Relaxed structures: amorphous Hf94Al6 oxynitride with 26% N

A learned potential made each cell by melting and quenching, and DFT then relaxed it at 0 K.

A cell of the glass, with its volume free (Al2Hf34N16O47), relaxed in r2SCAN+rVV10:
99
Lattice="10.696 0 0 0 10.696 0 0 0 10.696" pbc="T T T"
O 8.246 6.284 0.266
O 7.826 3.517 0.36
Hf 10.306 10.193 0.605
Hf 4.027 5.069 0.738
N 2.814 10.168 0.805
N 5.679 6.348 0.912
O 8.589 8.898 0.935
Hf 2.205 1.598 1.013
Hf 9.719 2.838 1.041
Hf 9.984 7.025 1.216
N 5.855 9.055 1.165
O 6.073 1.039 1.314
O 8.917 0.86 1.529
N 0.591 8.562 1.454
O 5.59 3.692 1.617
Hf 7.298 5.183 1.67
N 3.072 7.476 1.753
O 0.447 5.73 2.099
Hf 7.388 10.241 2.053
O 0.721 2.782 2.22
O 0.872 0.339 2.252
O 3.176 4.692 2.486
Hf 5.037 7.665 2.488
O 3.436 1.822 2.551
O 8.706 3.86 2.701
Hf 2.136 9.454 2.666
O 8.695 6.654 2.798
Hf 5.328 2.147 3.029
Hf 2.061 6.206 3.041
O 6.362 6.208 3.405
O 6.629 8.834 3.599
O 3.965 9.22 3.703
O 6.901 0.71 3.766
Hf 0.766 1.624 3.857
O 1.381 8.038 4.05
O 9.031 9.512 4.223
O 6.326 3.578 4.327
O 3.983 6.745 4.275
Hf 7.956 7.463 4.417
O 9.593 1.831 4.462
Hf 8.614 3.736 4.676
N 1.581 10.538 4.765
N 4.664 1.332 4.924
Hf 5.473 10.117 4.879
Hf 5.463 5.613 5.112
O 1.651 5.965 5.234
O 1.889 2.364 5.337
Hf 0.09 9.221 5.343
Hf 8.404 0.396 5.393
O 4.056 4.098 5.388
O 10.395 4.334 5.397
O 7.851 5.508 5.424
Hf 2.92 8.038 5.546
O 9.659 7.362 5.673
Hf 2.194 4.182 5.961
Al 10.689 5.967 5.969
O 6.38 7.403 5.991
Hf 2.986 0.732 6.154
Hf 5.64 2.741 6.173
O 7.773 2.479 6.263
N 4.001 9.622 6.348
N 6.822 10.268 6.447
O 1.226 8.314 6.767
O 3.883 6.931 6.929
N 9.744 10.325 6.855
O 5.822 4.742 6.986
O 4.431 1.857 7.442
Hf 7.482 6.232 7.523
O 0.244 5.954 7.712
Hf 5.175 8.621 7.797
N 2.518 4.266 7.911
O 2.052 1.134 7.983
Al 8.397 2.965 7.981
O 9.967 2.317 8.056
O 8.285 4.641 8.203
Hf 10.507 7.967 8.325
Hf 7.666 10.624 8.344
Hf 4.297 5.602 8.449
Hf 0.144 0.618 8.505
O 8.5 7.803 8.466
O 7.133 1.91 8.779
N 5.946 6.879 8.761
Hf 3.288 2.63 8.915
O 3.764 8.859 9.314
N 6.275 9.612 9.272
Hf 1.127 5.025 9.429
N 0.652 9.405 9.486
O 9.128 0.033 9.62
N 4.865 3.975 9.65
N 2.907 6.132 9.941
O 0.346 6.878 10.05
O 4.2 1.475 10.354
Hf 6.131 2.628 10.521
O 10.41 4.152 10.483
Hf 6.88 7.752 10.462
O 0.401 1.368 10.579
O 2.308 3.372 10.565
Hf 2.162 8.154 10.568
Hf 4.659 10.199 10.641

A cell of the glass, with its volume free (Al2Hf33N16O45), relaxed in r2SCAN+rVV10:
96
Lattice="10.7251 0 0 0 10.7251 0 0 0 10.7251" pbc="T T T"
N 2.367 1.461 0.147
O 7.209 1.526 0.105
Hf 9.585 7.956 0.069
Hf 6.601 6.547 0.213
O 7.766 4.07 0.379
O 5.32 4.981 0.718
O 2.13 4.227 0.827
O 2.902 6.821 0.801
Hf 3.96 8.439 0.786
O 4.729 10.429 0.795
O 9.66 1.895 1.111
O 4.824 2.418 1.16
Hf 1.027 2.48 1.217
O 10.372 9.42 1.201
N 8.276 7.103 1.568
Hf 1.435 5.951 1.654
Hf 8.903 0.136 1.803
O 5.563 7.473 1.816
O 7.103 9.964 1.841
Hf 3.373 0.753 1.874
Hf 3.923 4.077 1.952
Hf 8.568 3.515 2.177
O 10.348 4.548 2.23
O 1.242 0.652 2.291
N 3.079 9.369 2.436
O 2.565 2.638 2.78
Hf 7.103 8.28 2.839
Hf 0.846 9.49 2.866
O 2.863 5.505 3.108
N 0.581 7.245 3.126
N 7.954 1.786 3.205
Hf 9.397 6.217 3.29
N 7.908 4.726 3.633
N 9.683 10.259 3.595
N 4.846 3.743 3.812
O 4.325 0.877 3.903
Hf 6.104 2.076 4.136
O 8.36 7.657 4.416
O 5.807 8.618 4.384
Hf 3.833 9.295 4.374
O 1.913 9.773 4.624
Hf 4.176 5.442 4.74
Hf 8.926 0.885 4.894
Hf 2.922 2.483 4.878
O 3.355 7.379 4.884
Hf 1.344 6.488 4.964
N 10.16 5.585 5.162
N 7.015 0.51 5.557
N 1.355 1.499 5.597
Hf 8.304 4.288 5.575
N 2.544 4.54 5.56
O 9.504 2.662 5.847
O 6.68 3.03 5.829
Hf 6.619 9.268 6.116
Hf 9.417 7.183 6.288
N 0.638 7.935 6.305
Hf 1.202 10.147 6.383
O 4.756 10.083 6.365
O 9.99 0.074 6.6
O 4.092 2.29 6.643
O 4.845 5.364 6.685
N 7.77 5.873 6.816
O 8.404 8.795 6.96
Hf 0.228 2.075 7.173
Hf 5.94 1.468 7.281
O 2.65 9.015 7.286
O 5.683 7.88 7.423
Al 6.116 6.182 7.526
Hf 3.252 4.433 7.576
O 1.501 0.61 8.057
O 10.168 6.35 8.138
O 1.538 3.305 8.152
O 6.978 10.474 8.222
Hf 4.371 9.231 8.293
N 2.2 5.909 8.419
Hf 1.428 7.785 8.384
Hf 9.022 10.092 8.396
O 9.286 4.087 8.515
Al 8.407 5.638 8.53
O 6.915 2.636 8.623
O 9.642 1.268 8.723
N 4.721 0.471 8.945
Hf 2.988 1.595 9.032
O 4.146 3.369 9.15
O 6.436 5.391 9.111
O 10.505 8.853 9.066
Hf 0.507 4.933 9.186
O 8.186 6.998 9.662
O 2.95 8.673 9.678
Hf 8.834 2.62 9.893
O 5.654 8.36 10.112
Hf 5.843 3.297 10.309
O 10.714 3.392 10.37
O 8.387 9.772 10.355
Hf 6.363 10.483 10.373
O 0.27 6.449 10.663

A cell of the glass, with its volume free (Al2Hf33N16O45), relaxed in r2SCAN+rVV10:
96
Lattice="10.6486 0 0 0 10.6486 0 0 0 10.6486" pbc="T T T"
O 4.292 2.229 0.096
O 9.022 0.866 0.196
Hf 4.447 8.32 0.196
Hf 3.087 4.513 0.296
O 9.916 6.282 0.317
Hf 2.414 1.346 0.449
O 7.03 2.67 0.416
Hf 10.076 9.711 0.37
O 9.632 3.742 0.596
Hf 8.006 7.165 0.644
Hf 6.211 4.462 0.681
O 3.905 10.368 0.873
O 6.351 8.371 1.223
Hf 5.57 0.976 1.304
N 1.846 3.17 1.315
N 2.024 5.943 1.47
Hf 8.739 2.254 1.697
O 4.56 4.87 1.691
O 0.815 9.039 1.745
Hf 0.303 4.983 1.772
O 7.303 5.678 1.89
O 8.897 8.697 1.967
O 3.819 7.888 2.219
O 2.17 0.769 2.375
O 7.469 0.703 2.49
O 10.331 1.782 2.705
O 5.337 2.355 2.654
Hf 3.211 9.776 2.895
O 5.234 10.233 2.944
O 7.784 3.435 3.034
Hf 3.492 6.046 3.034
Hf 7.082 9.25 2.987
O 10.168 6.373 3.14
Hf 1.839 2.556 3.356
Hf 10.543 8.386 3.404
O 0.489 4.086 3.591
Hf 7.218 5.267 3.978
N 7.287 7.481 4.021
O 3.234 3.788 4.089
Hf 6.555 1.873 4.199
O 1.827 8.801 4.195
Al 9.93 1.311 4.316
O 5.167 5.698 4.263
N 9.962 10.094 4.448
O 3.142 0.254 4.617
O 2.237 6.233 4.613
O 0.887 1.654 5.014
Hf 0.094 5.499 5.015
N 6.668 10.051 5.212
N 8.497 1.753 5.342
N 6.5 3.732 5.269
O 4.985 1.81 5.492
O 4.455 8.422 5.491
Hf 1.267 10.366 5.461
Hf 4.516 4.07 5.586
N 8.74 5.155 5.614
O 0.118 7.465 5.603
Hf 6.425 7.982 5.7
Hf 4.637 10.525 5.95
Hf 2.721 7.487 6.142
Hf 8.629 10.298 6.179
Hf 8.03 3.315 6.53
O 0.791 4.387 6.517
N 3.893 5.854 6.922
Al 8.262 6.381 6.931
N 8.223 8.298 6.917
O 2.738 9.663 6.863
O 6.536 6.235 7.029
N 0.118 10.041 7.158
O 3.613 3.273 7.361
Hf 10.334 8.061 7.635
Hf 2.197 4.858 7.718
O 5.14 0.228 7.85
N 1.6 6.993 7.857
N 8.146 0.362 7.998
O 6.569 2.743 8.064
O 9.386 6.196 8.24
O 9.124 3.262 8.415
Hf 4.649 2.088 8.637
Hf 5.178 6.117 8.623
Hf 1.669 10.123 8.669
Hf 6.944 9.623 8.822
O 2.776 1.192 8.97
O 5.536 8.135 9.033
Hf 7.985 1.799 9.323
Hf 9.986 4.741 9.484
N 0.274 8.623 9.533
O 4.873 4.291 9.605
N 1.363 4.799 9.604
O 2.799 8.89 9.816
O 6.947 5.876 10.022
Hf 1.659 7.131 10.014
O 8.305 8.751 10.024
O 6.397 0.412 10.111
N 3.729 6.528 10.125
O 0.827 0.409 10.348

A cell of the glass, with its volume free (Al3Hf34N17O47), relaxed in r2SCAN+rVV10:
101
Lattice="10.7509 0 0 0 10.7509 0 0 0 10.7509" pbc="T T T"
Hf 3.863 1.986 0.063
Hf 10.063 9.126 0.116
N 2.86 6.189 0.279
Hf 1.696 4.376 0.38
N 6.476 7.152 0.557
N 5.569 2.737 0.934
N 0.237 2.765 0.867
Hf 6.541 9.156 0.998
N 8.184 4.772 1.062
O 9.668 7.396 1.103
N 10.587 0.097 1.323
N 3.009 0.448 1.27
O 4.13 8.631 1.295
O 0.104 5.226 1.45
O 2.858 3.153 1.623
N 8.272 1.884 1.817
O 8.202 9.425 2.106
O 5.662 10.701 2.127
Hf 1.404 1.439 2.23
Hf 9.504 3.57 2.174
Hf 2.946 7.104 2.193
Hf 7.036 6.091 2.307
Hf 6.338 1.795 2.473
N 1.236 8.084 2.623
Hf 9.199 0.29 2.835
O 4.847 5.852 2.782
Hf 10.601 6.637 2.896
Hf 3.834 10.086 2.936
O 6.309 7.907 3.235
O 10.423 1.93 3.374
Hf 3.539 4.045 3.416
O 7.411 4.36 3.64
O 2.231 5.679 3.62
N 8.624 6.801 3.555
O 5.133 2.862 3.744
O 3.631 8.26 3.835
O 10.23 4.492 3.91
N 2.009 10.741 3.87
O 9.88 9.544 4.074
N 2.175 2.727 4.226
Hf 7.925 8.682 4.349
O 7.446 10.708 4.302
Hf 0.946 9.036 4.474
O 4.611 0.334 4.563
Hf 5.062 6.978 4.642
Hf 0.307 2.89 5.076
O 4.356 4.932 5.12
N 0.242 7.024 5.145
Hf 6.197 3.821 5.211
Hf 8.878 5.491 5.162
Hf 2.879 1.105 5.427
Al 6.1 0.037 5.522
O 6.744 6.016 5.601
O 5.829 8.821 5.603
O 6.566 1.814 5.746
O 9.738 1.469 5.757
Hf 1.988 5.969 5.882
O 8.307 3.683 6.006
O 3.688 7.26 6.182
O 8.517 8.587 6.227
Al 8.184 1.959 6.365
O 0.551 4.465 6.35
O 0.388 9.615 6.571
O 1.293 1.779 6.684
O 3.985 2.188 6.842
O 3.341 10.302 6.87
O 8.925 6.144 7.064
Hf 10.14 7.806 7.088
O 6.037 4.13 7.214
Hf 4.56 8.677 7.271
O 2.811 4.816 7.444
O 5.751 10.593 7.44
Hf 10.5 0.556 7.477
O 1.406 7.111 7.451
O 8.34 0.72 7.646
Hf 7.01 5.783 7.795
Al 4.234 0.803 7.931
Hf 1.134 3.671 8.216
Hf 4.301 3.76 8.213
O 5.879 7.39 8.291
O 10.509 2.305 8.741
Hf 6.932 0.416 9.135
O 5.27 1.899 9.08
O 3.509 8.124 9.076
O 8.178 4.992 9.219
O 3.165 0.532 9.317
N 10.158 7.627 9.26
Hf 1.533 7.116 9.419
O 10.38 10.601 9.364
N 5.462 4.926 9.546
N 0.569 5.136 9.528
N 2.714 3.249 9.605
O 7.907 2.057 9.863
Hf 4.898 6.742 10.129
O 5.428 10.025 10.155
Hf 9.557 5.905 10.419
O 8.02 9.946 10.357
Hf 6.955 3.746 10.502
Hf 3.209 9.719 10.516
Hf 9.814 1.469 10.565
O 1.407 8.835 10.556

A cell of the glass, with its volume free (Al2Hf34N16O47), relaxed in r2SCAN+rVV10:
99
Lattice="10.8231 0 0 0 10.8231 0 0 0 10.8231" pbc="T T T"
O 4.676 8.236 0.064
Hf 1.102 9.419 0.158
O 7.127 10.131 0.2
Hf 8.769 8.912 0.486
Hf 6.404 6.154 0.662
O 10.298 10.414 0.806
O 10.243 5.902 0.858
O 2.138 0.349 1.097
O 4.674 0.348 1.119
Hf 3.302 6.944 1.142
O 6.764 2.619 1.152
N 0.32 2.91 1.309
N 7.137 7.858 1.558
Hf 5.7 9.396 1.566
Hf 8.844 3.441 1.65
N 7.423 4.966 1.85
O 1.613 8.299 1.822
O 8.89 1.374 1.959
O 1.955 5.721 1.98
O 3.888 3.254 2.099
Hf 0.138 0.999 2.19
O 9.672 8.238 2.174
O 4.957 5.828 2.254
Hf 3.721 1.316 2.639
Hf 5.888 3.771 2.627
Hf 1.709 3.859 2.737
Hf 0.07 6.626 2.687
N 4.183 8.31 2.683
O 6.944 10.079 3.005
N 1.855 1.91 3.31
N 10.681 4.6 3.482
Hf 8.023 8.234 3.45
Hf 2.441 8.962 3.624
O 0.772 10.191 3.648
Al 4.938 6.963 3.686
Hf 8.126 0.799 3.761
O 7.907 2.95 3.799
O 5.375 1.593 3.866
N 10.152 1.369 4.124
O 1.381 7.305 4.174
O 3.357 10.816 4.214
O 9.505 7.079 4.321
O 6.491 7.389 4.422
O 5.816 4.389 4.546
O 8.763 9.764 4.606
Hf 9.889 3.306 4.783
O 2.729 4.184 4.765
Hf 1.349 0.97 5.003
N 4.087 6.793 5.363
Hf 10.564 9.401 5.399
Hf 4.646 0.691 5.691
O 1.992 9.242 5.674
O 7.824 1.317 5.826
Hf 7.008 3.177 5.854
Hf 4.398 4.778 5.885
N 8.668 4.48 5.996
O 0.654 2.743 6.076
Hf 9.762 6.183 6.106
O 5.49 9.784 6.123
Al 1.756 4.056 6.242
Hf 1.958 7.303 6.225
O 0.85 5.521 6.313
O 5.128 2.556 6.395
Hf 5.852 7.653 6.402
N 10.725 0.142 6.631
O 2.75 1.017 6.611
N 10.742 7.956 6.797
O 7.89 7.167 6.858
O 5.907 5.491 7.06
O 3.082 4.246 7.421
Hf 8.713 1.13 7.695
O 8.26 9.924 7.825
N 7.652 3.108 7.926
O 2.949 7.245 7.885
Hf 1.292 0.702 8.037
Hf 7.735 5.175 8.077
Hf 9.266 8.141 8.271
O 5.484 8.21 8.282
N 9.603 6.025 8.513
O 10.392 1.572 8.818
O 7.239 0.953 9.112
Hf 3.635 8.559 9.142
Hf 6.64 9.781 9.104
O 4.713 10.482 9.188
N 2.171 10.178 9.319
Hf 3.259 4.141 9.443
O 2.108 2.147 9.476
N 1.34 4.643 9.724
O 7.707 8.047 9.691
O 6.778 4.915 9.845
O 4.681 2.59 9.864
Hf 6.811 2.771 9.926
Hf 0.242 6.35 9.977
N 10.379 8.42 9.978
Hf 0.161 3.052 10.144
Hf 3.54 0.839 10.292
O 2.118 7.572 10.337
O 8.937 3.276 10.479
O 4.133 5.557 10.593

A cell of the glass, with its volume free (Al2Hf33N16O45), relaxed in r2SCAN+rVV10:
96
Lattice="10.5336 0 0 0 10.5336 0 0 0 10.5336" pbc="T T T"
O 6.83 5.427 0.117
O 4.002 4.537 0.261
O 9.348 5.487 0.336
N 8.153 2.598 0.537
Hf 7.579 9.122 0.534
N 3.669 9.842 0.488
O 1.037 3.325 0.64
N 6.335 0.377 0.72
Hf 10.178 1.949 0.902
Hf 0.226 7.051 0.859
Hf 5.074 6.252 1.056
Hf 1.819 9.867 1.361
O 8.886 0.11 1.506
N 6.105 8.043 1.535
O 3.637 2.222 1.621
Hf 7.942 4.459 1.58
Hf 2.423 4.452 1.662
O 8.68 8.068 1.975
Hf 7.296 1.42 2.299
N 0.71 8.39 2.311
Hf 4.832 9.484 2.327
O 0.678 0.827 2.446
N 3.507 6.137 2.399
O 9.516 3.239 2.508
O 6.294 5.638 2.616
O 0.832 5.7 2.643
O 6.577 3.235 2.651
N 2.953 9.247 3.142
Hf 9.731 9.641 3.125
Hf 7.281 7.364 3.261
N 5.531 0.662 3.374
O 1.672 3.246 3.414
O 8.552 5.456 3.413
Hf 2.231 7.208 3.492
Hf 4.023 2.043 3.561
Hf 10.412 4.391 3.898
O 5.821 8.574 3.98
N 8.204 0.969 4.103
Al 0.988 1.563 4.136
Hf 6.221 4.4 4.25
O 4.369 3.803 4.405
N 8.485 8.641 4.531
O 2.682 0.989 4.566
Hf 6.783 10.117 4.818
N 0.327 10.368 4.851
O 3.417 7.79 5.128
O 10.413 2.645 5.177
Hf 2.3 9.569 5.212
O 6.304 6.223 5.3
O 0.923 7.873 5.325
O 2.336 5.441 5.63
O 10.07 5.535 5.601
N 7.592 3.802 5.681
Hf 8.62 1.971 5.858
Hf 9.729 9.219 6.125
O 5.366 2.166 6.275
Hf 8.177 5.822 6.284
O 5.432 10.057 6.273
Hf 4.366 6.596 6.354
Al 2.824 4.004 6.605
O 8.015 10.405 6.565
O 2.566 2.254 6.718
Hf 0.911 6.43 6.883
O 8.066 7.68 7.204
O 2.849 9.85 7.208
Hf 4.232 0.866 7.294
N 4.368 4.727 7.405
Hf 6.142 3.521 7.506
O 0.052 0.351 7.614
O 5.087 7.876 7.636
O 0.15 8.236 7.674
O 7.856 2.266 7.789
O 2.694 7.022 7.84
Hf 6.64 9.206 7.827
O 7.193 5.243 7.95
N 1.612 4.288 8.063
O 9.75 5.76 8.169
Hf 1.261 1.854 8.255
N 5.17 10.329 8.83
Hf 3.614 8.77 9.042
O 3.005 1.416 9.088
O 5.62 2.447 9.19
Hf 3.178 5.421 9.174
Hf 10.388 9.527 9.185
O 10.168 2.564 9.275
Hf 8.061 6.434 9.335
O 8.311 10.191 9.263
Hf 0.209 4.496 9.529
O 6.858 8.012 9.52
Hf 7.407 1.492 9.581
O 4.134 7.089 9.992
O 9.369 7.993 10.122
O 1.428 8.566 10.186
O 0.7 0.478 10.35
Hf 4.449 1.144 10.512
N 1.57 5.744 10.517
